Relaxed structures from a DFT study of the N vacancy at the I2 stacking fault on (0001) in AlN (P63mc)

They can include metastable forms and reference structures, such as a clean host or a free molecule. Learned potentials proposed many of the starting structures, and made any amorphous part.

A guest at one site (Al120N119, charge +1), relaxed in r2SCAN:
239
Lattice="9.3213 -5.3817 0 0 10.7633 0 -1.5536 -0.8969 24.9637" pbc="T T T"
N 4.661 -2.691 1.871
N 7.769 -2.691 1.873
N 0 0 1.874
N 3.107 0 1.873
N 6.215 0 1.871
N 1.553 2.691 1.873
N 4.661 2.691 1.871
N 7.768 2.692 1.873
N 0 5.382 1.871
N 3.107 5.382 1.871
N 6.215 5.382 1.873
N 1.554 8.073 1.873
Al 6.214 -3.587 2.46
Al 1.554 -0.897 2.462
Al 4.661 -0.897 2.46
Al 7.768 -0.896 2.46
Al 0 1.794 2.462
Al 3.108 1.794 2.46
Al 6.214 1.794 2.46
Al 1.554 4.485 2.46
Al 4.661 4.485 2.46
Al 7.768 4.485 2.462
Al 0 7.176 2.46
Al 3.108 7.176 2.46
N 6.214 -3.587 4.362
N 1.553 -0.896 4.366
N 4.661 -0.897 4.361
N 7.768 -0.896 4.361
N 0 1.794 4.366
N 3.108 1.794 4.362
N 6.214 1.794 4.361
N 1.554 4.485 4.361
N 4.661 4.485 4.361
N 7.769 4.485 4.366
N 0 7.175 4.362
N 3.108 7.176 4.361
Al 4.66 -2.69 4.947
Al 7.766 -2.689 4.945
Al 0 0 4.948
Al 3.11 0.001 4.945
Al 6.215 0 4.947
Al 1.556 2.693 4.945
Al 4.662 2.691 4.947
Al 7.768 2.689 4.945
Al 0 5.381 4.947
Al 3.108 5.382 4.947
Al 6.212 5.383 4.945
Al 1.554 8.07 4.945
N 4.661 -2.69 6.849
N 7.767 -2.689 6.85
N 3.109 0.001 6.85
N 6.215 0 6.849
N 1.555 2.692 6.85
N 4.662 2.691 6.849
N 0 5.381 6.849
N 3.108 5.382 6.849
N 1.554 8.071 6.85
N 0 0 6.864
N 7.768 2.689 6.85
N 6.213 5.382 6.85
Al 6.212 -3.586 7.433
Al 1.563 -0.902 7.418
Al 4.663 -0.897 7.434
Al 7.768 -0.894 7.434
Al 0 1.805 7.418
Al 3.11 1.795 7.433
Al 6.213 1.792 7.434
Al 1.555 4.487 7.434
Al 4.659 4.484 7.434
Al 7.759 4.48 7.418
Al 0 7.173 7.433
Al 3.109 7.174 7.434
N 6.215 -3.588 9.337
N 1.557 -0.898 9.341
N 4.66 -0.896 9.338
N 7.769 -0.898 9.338
N 0 1.797 9.341
N 3.107 1.794 9.337
N 6.216 1.795 9.338
N 1.554 4.483 9.338
N 4.662 4.485 9.338
N 7.765 4.483 9.341
N 0 7.176 9.337
N 3.107 7.177 9.338
Al 0 0 9.793
Al 4.66 -2.69 9.926
Al 7.761 -2.687 9.923
Al 3.115 0.005 9.922
Al 6.215 0 9.925
Al 1.562 2.695 9.922
Al 4.662 2.692 9.926
Al 7.768 2.682 9.922
Al 0 5.38 9.926
Al 3.108 5.382 9.925
Al 6.207 5.386 9.922
Al 1.554 8.064 9.922
N 4.662 -2.691 11.838
N 7.775 -2.697 11.836
N 3.098 -0.003 11.836
N 6.215 0 11.837
N 1.547 2.684 11.836
N 4.661 2.691 11.838
N 7.77 2.7 11.836
N 0 5.382 11.838
N 3.107 5.382 11.837
N 6.224 5.379 11.836
N 1.552 8.082 11.836
Al 7.724 -4.459 12.468
Al 3.112 -1.797 12.454
Al 6.209 -1.791 12.452
Al 1.598 0.923 12.468
Al 4.667 0.9 12.452
Al 7.768 0.891 12.452
Al 0 3.593 12.454
Al 3.113 3.591 12.452
Al 6.21 3.585 12.454
Al 1.554 6.272 12.452
Al 4.656 6.282 12.452
Al 0 8.918 12.469
N 7.775 -4.489 14.348
N 1.547 0.893 14.348
N 0 8.977 14.348
N 3.108 -1.794 14.353
N 6.217 -1.795 14.353
N 4.659 0.896 14.353
N 7.768 0.9 14.353
N 0 3.588 14.353
N 3.105 3.587 14.353
N 6.214 3.588 14.353
N 1.554 6.281 14.353
N 4.663 6.277 14.353
Al 6.209 -3.584 14.973
Al 1.56 -0.9 14.973
Al 4.662 -0.898 14.972
Al 7.768 -0.895 14.972
Al 0 1.801 14.973
Al 3.113 1.797 14.973
Al 6.213 1.793 14.971
Al 1.554 4.486 14.972
Al 4.66 4.484 14.971
Al 7.762 4.481 14.973
Al 0 7.169 14.973
Al 3.109 7.175 14.972
N 6.217 -3.589 16.858
N 1.553 -0.897 16.858
N 4.661 -0.898 16.86
N 7.768 -0.896 16.86
N 0 1.793 16.858
N 3.105 1.793 16.858
N 6.214 1.794 16.86
N 1.553 4.486 16.86
N 4.66 4.484 16.86
N 7.769 4.485 16.858
N 0 7.178 16.858
N 3.108 7.176 16.86
Al 7.769 -4.485 17.467
Al 3.108 -1.794 17.465
Al 6.215 -1.793 17.465
Al 1.553 0.897 17.468
Al 4.661 0.896 17.465
Al 7.767 0.898 17.465
Al 0 3.589 17.465
Al 3.107 3.588 17.465
Al 6.214 3.587 17.465
Al 1.555 6.279 17.465
Al 4.661 6.278 17.465
Al 0 8.97 17.468
N 7.768 -4.485 19.356
N 3.107 -1.793 19.355
N 6.215 -1.794 19.355
N 1.553 0.897 19.356
N 4.661 0.897 19.355
N 7.768 0.897 19.355
N 0 3.587 19.355
N 3.107 3.588 19.355
N 6.215 3.588 19.355
N 1.554 6.279 19.355
N 4.661 6.279 19.355
N 0 8.97 19.356
Al 6.214 -3.588 19.958
Al 1.554 -0.897 19.959
Al 4.661 -0.897 19.958
Al 7.768 -0.897 19.958
Al 0 1.794 19.959
Al 3.107 1.794 19.958
Al 6.214 1.794 19.958
Al 1.554 4.485 19.958
Al 4.661 4.485 19.958
Al 7.768 4.485 19.959
Al 0 7.176 19.958
Al 3.107 7.176 19.958
N 6.215 -3.588 21.851
N 1.554 -0.897 21.851
N 4.661 -0.897 21.85
N 7.768 -0.897 21.85
N 0 1.794 21.851
N 3.107 1.794 21.851
N 6.214 1.794 21.85
N 1.554 4.485 21.85
N 4.661 4.485 21.85
N 7.768 4.485 21.851
N 0 7.176 21.851
N 3.108 7.176 21.85
Al 7.768 -4.485 22.449
Al 3.107 -1.794 22.449
Al 6.215 -1.794 22.448
Al 1.554 0.897 22.449
Al 4.661 0.897 22.448
Al 7.768 0.897 22.449
Al 0 3.588 22.449
Al 3.107 3.588 22.448
Al 6.214 3.588 22.449
Al 1.554 6.279 22.448
Al 4.661 6.279 22.449
Al 0 8.97 22.449
N 7.768 -4.485 24.345
N 3.107 -1.794 24.344
N 6.215 -1.794 24.344
N 1.554 0.897 24.345
N 4.661 0.897 24.344
N 7.768 0.897 24.344
N 0 3.588 24.344
N 3.108 3.588 24.344
N 6.215 3.588 24.345
N 1.554 6.279 24.344
N 4.661 6.279 24.344
N 0 8.97 24.345
Al 6.215 -3.588 24.938
Al 1.554 -0.897 24.938
Al 4.661 -0.897 24.937
Al 7.768 -0.897 24.937
Al 0 1.794 24.938
Al 3.108 1.794 24.937
Al 6.215 1.794 24.938
Al 1.554 4.485 24.937
Al 4.661 4.485 24.938
Al 7.768 4.485 24.938
Al 0 7.176 24.938
Al 3.107 7.176 24.937

A guest at one site (Al120N119, charge +1), relaxed in r2SCAN:
239
Lattice="9.3213 -5.3817 0 0 10.7633 0 -1.5536 -0.8969 24.9637" pbc="T T T"
N 4.661 -2.691 1.871
N 7.768 -2.691 1.871
N 0.001 0 1.871
N 3.108 0 1.872
N 6.215 0 1.871
N 1.554 2.691 1.872
N 4.661 2.691 1.871
N 7.768 2.691 1.871
N 0.001 5.382 1.871
N 3.108 5.382 1.871
N 6.215 5.382 1.871
N 1.554 8.072 1.871
Al 6.215 -3.588 2.464
Al 1.554 -0.897 2.465
Al 4.661 -0.897 2.465
Al 7.768 -0.897 2.465
Al 0.001 1.794 2.465
Al 3.108 1.794 2.465
Al 6.215 1.794 2.465
Al 1.554 4.485 2.465
Al 4.661 4.485 2.465
Al 7.768 4.485 2.465
Al 0.001 7.175 2.464
Al 3.108 7.175 2.465
N 6.215 -3.588 4.362
N 1.555 -0.897 4.363
N 4.662 -0.897 4.363
N 7.769 -0.897 4.362
N 0.001 1.794 4.363
N 3.108 1.794 4.363
N 6.215 1.794 4.362
N 1.555 4.484 4.363
N 4.662 4.485 4.362
N 7.769 4.484 4.363
N 0.001 7.175 4.362
N 3.108 7.175 4.362
Al 4.662 -2.691 4.951
Al 7.768 -2.691 4.951
Al 0.001 0 4.952
Al 3.108 0 4.952
Al 6.215 0 4.951
Al 1.555 2.691 4.952
Al 4.662 2.691 4.951
Al 7.769 2.69 4.951
Al 0.001 5.382 4.951
Al 3.108 5.382 4.951
Al 6.215 5.381 4.951
Al 1.555 8.072 4.951
N 4.662 -2.691 6.852
N 7.769 -2.691 6.852
N 0.001 0 6.854
N 3.109 0 6.854
N 6.216 0 6.852
N 1.555 2.691 6.853
N 4.662 2.691 6.852
N 7.769 2.691 6.852
N 0.001 5.382 6.852
N 3.108 5.382 6.851
N 6.215 5.381 6.852
N 1.555 8.072 6.852
Al 6.215 -3.588 7.437
Al 1.555 -0.898 7.435
Al 4.664 -0.898 7.436
Al 7.769 -0.897 7.437
Al 0 1.794 7.435
Al 3.109 1.794 7.435
Al 6.216 1.793 7.437
Al 1.555 4.486 7.436
Al 4.662 4.485 7.437
Al 7.767 4.484 7.436
Al 0.001 7.175 7.437
Al 3.109 7.175 7.437
N 6.216 -3.588 9.34
N 1.555 -0.897 9.341
N 4.663 -0.897 9.341
N 7.769 -0.897 9.34
N 0.002 1.794 9.341
N 3.108 1.794 9.341
N 6.216 1.794 9.34
N 1.555 4.486 9.341
N 4.662 4.485 9.339
N 7.768 4.484 9.341
N 0.001 7.176 9.34
N 3.109 7.176 9.34
Al 4.662 -2.692 9.924
Al 7.766 -2.689 9.923
Al -0.002 -0.002 9.909
Al 3.112 -0.002 9.909
Al 6.217 0.001 9.924
Al 1.555 2.695 9.909
Al 4.665 2.693 9.923
Al 7.769 2.689 9.924
Al 0 5.383 9.924
Al 3.11 5.383 9.924
Al 6.214 5.382 9.924
Al 1.555 8.069 9.923
N 4.66 -2.689 11.841
N 7.769 -2.69 11.841
N 0.002 0.001 11.847
N 3.108 0.001 11.847
N 6.214 0.001 11.841
N 1.555 2.691 11.847
N 4.662 2.691 11.841
N 7.77 2.692 11.842
N 0.001 5.38 11.842
N 3.108 5.38 11.841
N 6.217 5.383 11.841
N 1.555 8.073 11.841
Al 1.555 0.897 12.346
Al 7.762 -4.48 12.438
Al 3.108 -1.801 12.438
Al 6.214 -1.792 12.441
Al 4.668 0.902 12.438
Al 7.769 0.897 12.44
Al -0.006 3.592 12.438
Al 3.116 3.592 12.438
Al 6.217 3.589 12.441
Al 1.555 6.277 12.441
Al 4.662 6.279 12.44
Al 0.002 8.962 12.438
N 7.778 -4.487 14.351
N 3.106 -1.783 14.351
N 6.215 -1.793 14.354
N 4.652 0.895 14.351
N 7.768 0.898 14.353
N 0.008 3.582 14.351
N 3.1 3.582 14.351
N 6.214 3.588 14.354
N 1.554 6.28 14.354
N 4.661 6.279 14.353
N 0.003 8.98 14.351
Al 6.209 -3.584 14.966
Al 1.554 -0.949 14.983
Al 4.666 -0.899 14.968
Al 7.763 -0.893 14.966
Al -0.045 1.821 14.983
Al 3.154 1.821 14.983
Al 6.22 1.798 14.966
Al 1.554 4.491 14.968
Al 4.667 4.489 14.966
Al 7.764 4.483 14.968
Al 0 7.17 14.966
Al 3.108 7.17 14.966
N 6.217 -3.588 16.855
N 1.554 -0.889 16.851
N 4.662 -0.897 16.856
N 7.771 -0.898 16.855
N 0.006 1.791 16.851
N 3.101 1.791 16.851
N 6.212 1.793 16.855
N 1.554 4.487 16.856
N 4.658 4.484 16.855
N 7.767 4.485 16.856
N 0 7.18 16.855
N 3.107 7.18 16.855
Al 7.762 -4.49 17.466
Al 3.115 -1.795 17.466
Al 6.217 -1.794 17.462
Al 1.554 0.898 17.468
Al 4.667 0.892 17.466
Al 7.768 0.898 17.461
Al 0.002 3.597 17.466
Al 3.105 3.597 17.466
Al 6.212 3.587 17.462
Al 1.554 6.283 17.462
Al 4.661 6.28 17.461
Al -0.008 8.968 17.466
N 1.554 0.898 19.35
N 7.768 0.898 19.35
N 4.661 6.279 19.35
N 7.77 -4.483 19.35
N 3.105 -1.792 19.35
N 6.214 -1.793 19.351
N 4.659 0.899 19.35
N 0 3.587 19.35
N 3.107 3.587 19.35
N 6.215 3.589 19.351
N 1.554 6.279 19.351
N 0.002 8.972 19.35
Al 6.214 -3.587 19.957
Al 1.554 -0.896 19.961
Al 4.661 -0.896 19.958
Al 7.767 -0.896 19.957
Al 0 1.795 19.961
Al 3.107 1.795 19.961
Al 6.215 1.795 19.957
Al 1.554 4.486 19.958
Al 4.661 4.486 19.957
Al 7.768 4.485 19.958
Al 0 7.176 19.957
Al 3.107 7.176 19.957
N 6.215 -3.587 21.846
N 1.554 -0.896 21.848
N 4.661 -0.896 21.847
N 7.768 -0.897 21.846
N 0 1.794 21.848
N 3.107 1.794 21.848
N 6.214 1.794 21.846
N 1.554 4.485 21.847
N 4.66 4.485 21.846
N 7.768 4.485 21.847
N 0 7.177 21.846
N 3.107 7.177 21.846
Al 6.214 -1.794 22.449
Al 7.768 0.897 22.449
Al 6.214 3.588 22.449
Al 1.554 6.279 22.449
Al 4.661 6.279 22.449
Al 7.768 -4.484 22.45
Al 3.107 -1.794 22.45
Al 1.554 0.897 22.452
Al 4.661 0.897 22.45
Al 0 3.589 22.45
Al 3.107 3.589 22.45
Al 0 8.97 22.45
N 7.768 -4.485 24.342
N 3.107 -1.794 24.342
N 6.214 -1.794 24.341
N 1.554 0.897 24.343
N 4.661 0.897 24.342
N 7.768 0.897 24.341
N 0 3.588 24.342
N 3.107 3.588 24.342
N 6.215 3.588 24.341
N 1.554 6.279 24.341
N 4.661 6.279 24.341
N 0 8.97 24.342
Al 6.214 -3.588 24.94
Al 1.554 -0.897 24.941
Al 4.661 -0.897 24.94
Al 7.768 -0.897 24.94
Al 0 1.794 24.941
Al 3.108 1.794 24.94
Al 6.215 1.794 24.94
Al 1.554 4.485 24.94
Al 4.661 4.485 24.94
Al 7.768 4.485 24.94
Al 0 7.176 24.94
Al 3.107 7.176 24.94

A guest at one site (Al120N119, charge +1), relaxed in r2SCAN:
239
Lattice="9.3213 -5.3817 0 0 10.7633 0 -1.5536 -0.8969 24.9637" pbc="T T T"
N 4.661 -2.691 1.871
N 7.768 -2.692 1.871
N 0 -0.001 1.872
N 3.108 0 1.875
N 6.215 -0.001 1.872
N 1.555 2.69 1.875
N 4.66 2.69 1.875
N 7.768 2.69 1.871
N 0.001 5.381 1.871
N 3.108 5.381 1.872
N 6.214 5.381 1.871
N 1.554 8.072 1.871
Al 6.215 -3.588 2.456
Al 1.553 -0.899 2.456
Al 4.662 -0.899 2.456
Al 7.769 -0.898 2.456
Al -0.001 1.793 2.456
Al 3.108 1.793 2.458
Al 6.216 1.793 2.456
Al 1.554 4.485 2.456
Al 4.661 4.485 2.456
Al 7.768 4.484 2.456
Al 0 7.175 2.456
Al 3.108 7.176 2.456
N 6.215 -3.588 4.359
N 1.554 -0.898 4.362
N 4.661 -0.898 4.362
N 7.769 -0.898 4.359
N 0 1.793 4.362
N 3.108 1.793 4.372
N 6.215 1.793 4.362
N 1.554 4.484 4.362
N 4.661 4.484 4.362
N 7.768 4.484 4.359
N 0 7.175 4.359
N 3.108 7.175 4.359
Al 4.661 -2.693 4.943
Al 7.766 -2.691 4.944
Al -0.002 -0.002 4.943
Al 3.108 -0.007 4.934
Al 6.217 -0.002 4.943
Al 1.549 2.693 4.934
Al 4.666 2.693 4.934
Al 7.77 2.691 4.943
Al -0.001 5.382 4.944
Al 3.108 5.384 4.943
Al 6.216 5.382 4.943
Al 1.554 8.07 4.944
N 4.661 -2.69 6.847
N 7.77 -2.692 6.847
N -0.001 -0.001 6.846
N 6.216 -0.001 6.846
N 7.767 2.689 6.847
N 0.002 5.38 6.847
N 3.108 5.382 6.846
N 6.213 5.38 6.847
N 1.554 8.073 6.847
N 3.108 0 6.86
N 1.555 2.69 6.86
N 4.661 2.69 6.86
Al 3.107 1.793 7.347
Al 6.215 -3.588 7.433
Al 1.545 -0.902 7.431
Al 4.67 -0.902 7.431
Al 7.77 -0.899 7.434
Al -0.008 1.787 7.431
Al 6.223 1.787 7.431
Al 1.555 4.494 7.431
Al 4.66 4.494 7.431
Al 7.766 4.483 7.434
Al 0 7.175 7.433
Al 3.108 7.177 7.434
N 6.215 -3.588 9.333
N 1.554 -0.889 9.332
N 4.661 -0.889 9.332
N 7.77 -0.899 9.334
N 0.008 1.789 9.332
N 6.207 1.788 9.332
N 1.562 4.48 9.332
N 4.653 4.48 9.332
N 7.767 4.483 9.334
N 0 7.175 9.333
N 3.108 7.177 9.334
Al 4.662 -2.698 9.935
Al 7.762 -2.689 9.935
Al 3.108 -0.054 9.945
Al -0.006 -0.004 9.939
Al 6.221 -0.004 9.939
Al 1.508 2.717 9.945
Al 4.707 2.716 9.945
Al 7.774 2.692 9.935
Al -0.004 5.385 9.935
Al 3.108 5.388 9.939
Al 6.22 5.385 9.935
Al 1.553 8.066 9.935
N 4.661 -2.688 11.837
N 7.771 -2.693 11.837
N -0.001 -0.002 11.838
N 3.108 0.009 11.826
N 6.216 -0.002 11.838
N 1.563 2.685 11.826
N 4.652 2.685 11.826
N 7.766 2.688 11.837
N 0.003 5.38 11.837
N 3.108 5.382 11.838
N 6.212 5.38 11.837
N 1.554 8.075 11.837
Al 7.766 -4.487 12.457
Al 3.108 -1.8 12.456
Al 6.217 -1.796 12.457
Al 1.548 0.893 12.455
Al 4.667 0.893 12.455
Al 7.77 0.895 12.457
Al -0.004 3.59 12.456
Al 3.108 3.594 12.455
Al 6.22 3.59 12.456
Al 1.554 6.28 12.457
Al 4.661 6.28 12.457
Al -0.001 8.967 12.457
N 7.767 -4.486 14.356
N 3.108 -1.791 14.352
N 6.216 -1.795 14.356
N 1.555 0.897 14.351
N 4.66 0.897 14.351
N 7.769 0.895 14.356
N 0.004 3.585 14.352
N 3.108 3.586 14.351
N 6.211 3.585 14.352
N 1.554 6.279 14.356
N 4.661 6.279 14.356
N -0.001 8.968 14.356
Al 6.215 -3.589 14.973
Al 1.552 -0.898 14.972
Al 4.663 -0.898 14.972
Al 7.77 -0.898 14.972
Al 0 1.792 14.972
Al 3.108 1.793 14.971
Al 6.215 1.792 14.972
Al 1.555 4.485 14.972
Al 4.66 4.485 14.972
Al 7.767 4.483 14.972
Al 0 7.175 14.973
Al 3.108 7.176 14.972
N 6.215 -3.589 16.863
N 1.554 -0.897 16.861
N 4.661 -0.897 16.861
N 7.769 -0.898 16.862
N 0.001 1.793 16.861
N 3.108 1.793 16.86
N 6.214 1.793 16.861
N 1.555 4.484 16.861
N 4.661 4.484 16.861
N 7.767 4.483 16.862
N 0 7.175 16.863
N 3.108 7.176 16.862
Al 7.768 -4.486 17.464
Al 3.108 -1.794 17.465
Al 6.215 -1.795 17.464
Al 1.554 0.896 17.465
Al 4.661 0.896 17.465
Al 7.768 0.896 17.464
Al 0.001 3.587 17.465
Al 3.108 3.587 17.465
Al 6.214 3.587 17.465
Al 1.554 6.278 17.464
Al 4.661 6.278 17.464
Al 0 8.969 17.464
N 7.768 -4.486 19.357
N 3.108 -1.794 19.357
N 6.215 -1.794 19.357
N 1.554 0.896 19.357
N 4.661 0.896 19.357
N 7.768 0.896 19.357
N 0.001 3.587 19.357
N 3.108 3.587 19.357
N 6.214 3.587 19.358
N 1.554 6.278 19.357
N 4.661 6.278 19.357
N 0.001 8.969 19.357
Al 6.215 -3.589 19.955
Al 1.554 -0.898 19.956
Al 4.661 -0.898 19.956
Al 7.768 -0.898 19.956
Al 0.001 1.793 19.956
Al 3.107 1.793 19.956
Al 6.215 1.793 19.956
Al 1.554 4.484 19.956
Al 4.661 4.484 19.956
Al 7.768 4.484 19.956
Al 0 7.175 19.955
Al 3.108 7.175 19.956
N 6.215 -3.589 21.852
N 1.554 -0.897 21.852
N 4.661 -0.898 21.852
N 7.768 -0.898 21.852
N 0.001 1.793 21.852
N 3.107 1.793 21.852
N 6.214 1.793 21.852
N 1.554 4.484 21.852
N 4.661 4.484 21.852
N 7.768 4.484 21.852
N 0 7.175 21.852
N 3.108 7.175 21.852
Al 7.768 -4.485 22.446
Al 3.107 -1.794 22.446
Al 6.215 -1.795 22.445
Al 1.554 0.896 22.446
Al 4.661 0.896 22.446
Al 7.768 0.896 22.445
Al 0.001 3.587 22.446
Al 3.107 3.587 22.446
Al 6.215 3.587 22.445
Al 1.554 6.278 22.445
Al 4.661 6.278 22.445
Al 0.001 8.969 22.446
N 7.769 -4.485 24.345
N 3.107 -1.794 24.345
N 6.215 -1.795 24.344
N 1.554 0.896 24.346
N 4.661 0.896 24.345
N 7.768 0.896 24.344
N 0.001 3.587 24.345
N 3.107 3.587 24.345
N 6.215 3.587 24.344
N 1.554 6.278 24.344
N 4.661 6.278 24.344
N 0.001 8.969 24.345
Al 6.215 -3.588 24.933
Al 1.554 -0.898 24.935
Al 4.661 -0.898 24.934
Al 7.768 -0.898 24.933
Al 0.001 1.793 24.935
Al 3.107 1.793 24.935
Al 6.215 1.793 24.933
Al 1.554 4.484 24.934
Al 4.661 4.484 24.933
Al 7.768 4.484 24.934
Al 0 7.175 24.933
Al 3.108 7.175 24.933

A guest at one site (Al120N119, charge +1), relaxed in r2SCAN:
239
Lattice="9.3213 -5.3817 0 0 10.7633 0 -1.5536 -0.8969 24.9637" pbc="T T T"
N 4.66 -2.691 1.868
N 7.767 -2.691 1.868
N -0.001 0 1.868
N 3.107 0 1.869
N 6.214 0 1.869
N 1.553 2.69 1.869
N 4.66 2.69 1.87
N 7.767 2.69 1.869
N 0 5.381 1.868
N 3.107 5.381 1.869
N 6.214 5.381 1.869
N 1.553 8.072 1.868
Al 6.214 -3.588 2.467
Al 1.553 -0.897 2.467
Al 4.66 -0.897 2.467
Al 7.767 -0.897 2.467
Al -0.001 1.793 2.467
Al 3.106 1.793 2.468
Al 6.214 1.793 2.468
Al 1.553 4.484 2.467
Al 4.66 4.484 2.468
Al 7.767 4.484 2.467
Al 0 7.175 2.467
Al 3.107 7.175 2.467
N 6.214 -3.588 4.362
N 1.553 -0.897 4.362
N 4.66 -0.898 4.362
N 7.767 -0.897 4.362
N -0.001 1.793 4.362
N 3.106 1.793 4.362
N 6.214 1.793 4.362
N 1.553 4.484 4.362
N 4.66 4.484 4.362
N 7.767 4.484 4.362
N -0.001 7.175 4.362
N 3.106 7.175 4.362
Al 4.66 -2.691 4.956
Al 7.767 -2.691 4.956
Al -0.001 -0.001 4.956
Al 3.106 -0.001 4.956
Al 6.214 -0.001 4.956
Al 1.553 2.69 4.956
Al 4.66 2.69 4.956
Al 7.767 2.69 4.956
Al -0.001 5.381 4.956
Al 3.106 5.381 4.956
Al 6.214 5.381 4.956
Al 1.553 8.072 4.956
N 4.66 -2.691 6.853
N 7.767 -2.691 6.853
N 0 0 6.854
N 3.107 0 6.854
N 6.214 0 6.854
N 1.553 2.69 6.854
N 4.66 2.69 6.854
N 7.767 2.69 6.853
N 0 5.381 6.853
N 3.107 5.381 6.854
N 6.214 5.381 6.853
N 1.553 8.072 6.853
Al 6.214 -3.588 7.442
Al 1.553 -0.897 7.443
Al 4.66 -0.897 7.443
Al 7.767 -0.897 7.443
Al -0.001 1.793 7.443
Al 3.107 1.793 7.443
Al 6.214 1.793 7.443
Al 1.553 4.484 7.443
Al 4.66 4.484 7.443
Al 7.767 4.484 7.443
Al 0 7.175 7.442
Al 3.107 7.175 7.443
N 6.214 -3.588 9.342
N 1.554 -0.897 9.344
N 4.66 -0.897 9.344
N 7.767 -0.897 9.343
N 0 1.794 9.344
N 3.107 1.794 9.345
N 6.214 1.794 9.344
N 1.554 4.484 9.344
N 4.661 4.484 9.344
N 7.768 4.485 9.343
N 0 7.175 9.342
N 3.107 7.175 9.343
Al 4.661 -2.692 9.929
Al 7.767 -2.691 9.929
Al 0 0 9.929
Al 3.107 -0.001 9.928
Al 6.214 0 9.929
Al 1.553 2.691 9.928
Al 4.661 2.691 9.928
Al 7.769 2.691 9.929
Al -0.001 5.382 9.929
Al 3.107 5.382 9.929
Al 6.215 5.382 9.929
Al 1.553 8.072 9.929
N 4.661 -2.692 11.845
N 7.767 -2.69 11.845
N 0.002 0.001 11.849
N 3.107 0.001 11.85
N 6.213 0.001 11.849
N 1.554 2.691 11.85
N 4.66 2.691 11.85
N 7.769 2.691 11.845
N 0 5.382 11.845
N 3.107 5.38 11.849
N 6.215 5.382 11.845
N 1.554 8.072 11.845
Al 7.767 -4.483 12.443
Al 3.107 -1.798 12.441
Al 6.214 -1.795 12.443
Al 1.553 0.896 12.435
Al 4.662 0.896 12.435
Al 7.769 0.898 12.443
Al -0.003 3.59 12.441
Al 3.107 3.589 12.435
Al 6.218 3.59 12.441
Al 1.552 6.279 12.443
Al 4.662 6.279 12.443
Al 0.001 8.968 12.443
N 7.77 -4.483 14.359
N 3.108 -1.796 14.357
N 6.213 -1.793 14.359
N 1.557 0.899 14.375
N 4.659 0.899 14.374
N 7.766 0.899 14.359
N -0.001 3.589 14.357
N 3.108 3.585 14.375
N 6.216 3.589 14.357
N 1.554 6.277 14.359
N 4.661 6.277 14.359
N 0.003 8.971 14.359
Al 3.108 1.794 14.896
Al 6.215 -3.587 14.956
Al 1.556 -0.906 14.955
Al 4.659 -0.906 14.955
Al 7.766 -0.895 14.957
Al -0.007 1.801 14.955
Al 6.222 1.801 14.955
Al 1.545 4.488 14.955
Al 4.671 4.488 14.955
Al 7.771 4.487 14.957
Al 0.001 7.176 14.956
Al 3.108 7.173 14.957
N 6.215 -3.587 16.855
N 1.562 -0.892 16.854
N 4.653 -0.892 16.854
N 7.767 -0.896 16.856
N 0.009 1.799 16.854
N 6.207 1.799 16.854
N 1.554 4.476 16.854
N 4.662 4.476 16.854
N 7.77 4.486 16.856
N 0.001 7.176 16.855
N 3.108 7.174 16.856
Al 7.763 -4.487 17.456
Al 3.108 -1.801 17.46
Al 6.22 -1.797 17.456
Al 1.508 0.87 17.466
Al 4.707 0.871 17.466
Al 7.774 0.895 17.456
Al -0.006 3.592 17.46
Al 3.108 3.641 17.466
Al 6.221 3.592 17.46
Al 1.553 6.285 17.456
Al 4.662 6.285 17.456
Al -0.004 8.966 17.456
N 7.771 -4.483 19.346
N 3.108 -1.796 19.347
N 6.212 -1.792 19.346
N 1.562 0.902 19.335
N 4.653 0.902 19.335
N 7.765 0.899 19.346
N -0.001 3.589 19.347
N 3.108 3.579 19.335
N 6.216 3.589 19.347
N 1.554 6.276 19.346
N 4.661 6.276 19.346
N 0.003 8.972 19.346
Al 6.215 -3.587 19.952
Al 1.557 -0.904 19.955
Al 4.659 -0.904 19.955
Al 7.765 -0.895 19.954
Al -0.005 1.8 19.955
Al 3.108 1.794 19.958
Al 6.22 1.8 19.955
Al 1.546 4.487 19.955
Al 4.669 4.487 19.955
Al 7.771 4.487 19.954
Al 0 7.176 19.953
Al 3.108 7.172 19.954
N 6.214 -3.588 21.841
N 1.554 -0.894 21.84
N 4.661 -0.894 21.84
N 7.768 -0.897 21.842
N 0.003 1.793 21.84
N 3.107 1.794 21.839
N 6.212 1.793 21.84
N 1.556 4.483 21.84
N 4.659 4.483 21.84
N 7.768 4.485 21.842
N 0 7.176 21.841
N 3.107 7.176 21.842
Al 7.768 -4.485 22.447
Al 3.107 -1.794 22.448
Al 6.215 -1.794 22.447
Al 7.768 0.897 22.447
Al 0 3.588 22.448
Al 6.214 3.588 22.448
Al 1.554 6.279 22.447
Al 4.661 6.279 22.447
Al 0 8.97 22.447
Al 1.554 0.897 22.451
Al 4.661 0.897 22.451
Al 3.107 3.588 22.451
N 7.768 -4.485 24.337
N 3.107 -1.794 24.337
N 6.213 -1.794 24.337
N 1.554 0.897 24.339
N 4.66 0.897 24.339
N 7.767 0.897 24.337
N 0 3.587 24.337
N 3.107 3.587 24.338
N 6.214 3.587 24.337
N 1.553 6.278 24.337
N 4.661 6.278 24.337
N 0 8.97 24.337
Al 6.214 -3.588 24.94
Al 1.553 -0.897 24.941
Al 4.66 -0.897 24.941
Al 7.767 -0.897 24.94
Al 0 1.794 24.941
Al 3.107 1.794 24.943
Al 6.214 1.794 24.941
Al 1.553 4.485 24.941
Al 4.661 4.485 24.941
Al 7.768 4.485 24.94
Al 0 7.175 24.94
Al 3.107 7.175 24.94
